Relaxed crystal structures

Tm2Re3Si4 (P21/c), relaxed in r2SCAN:
{"group": "P2_1/c", "cell": {"a": 6.703, "b": 6.716, "c": 6.711, "beta": 110.17}, "sites": [["Tm", "4e", 0.3078, 0.1694, 0.4422], ["Re", "2a", 0, 0, 0], ["Re", "4e", 0.2634, 0.6474, 0.2416], ["Si", "4e", 0.0127, 0.6403, 0.8685], ["Si", "4e", 0.399, 0.551, 0.6243]]}

WRe2Ga3Si3 (Pmmn), relaxed in r2SCAN:
{"group": "Pmmn", "origin": 2, "cell": {"a": 3.152, "b": 9.716, "c": 8.133}, "sites": [["W", "2a", 0.25, 0.25, 0.2669], ["Re", "4e", 0.25, 0.5838, 0.271], ["Ga", "2a", 0.25, 0.25, 0.9141], ["Ga", "4e", 0.25, 0.581, 0.9148], ["Si", "2a", 0.25, 0.25, 0.5849], ["Si", "4e", 0.25, 0.5798, 0.5835]]}

WRe5Ga6Si6 (Pmm2), relaxed in r2SCAN:
{"group": "Pmm2", "cell": {"a": 3.171, "b": 9.633, "c": 8.083}, "sites": [["W", "1a", 0, 0, 0.2669], ["Re", "2g", 0, 0.3353, 0.2711], ["Ga", "1a", 0, 0, 0.914], ["Ga", "2g", 0, 0.3337, 0.914], ["Si", "1a", 0, 0, 0.5856], ["Si", "2g", 0, 0.3339, 0.5849], ["Re", "1d", 0.5, 0.5, 0.7298], ["Re", "2h", 0.5, 0.1682, 0.7301], ["Ga", "1d", 0.5, 0.5, 0.0854], ["Ga", "2h", 0.5, 0.169, 0.0847], ["Si", "1d", 0.5, 0.5, 0.4163], ["Si", "2h", 0.5, 0.1703, 0.4168]]}
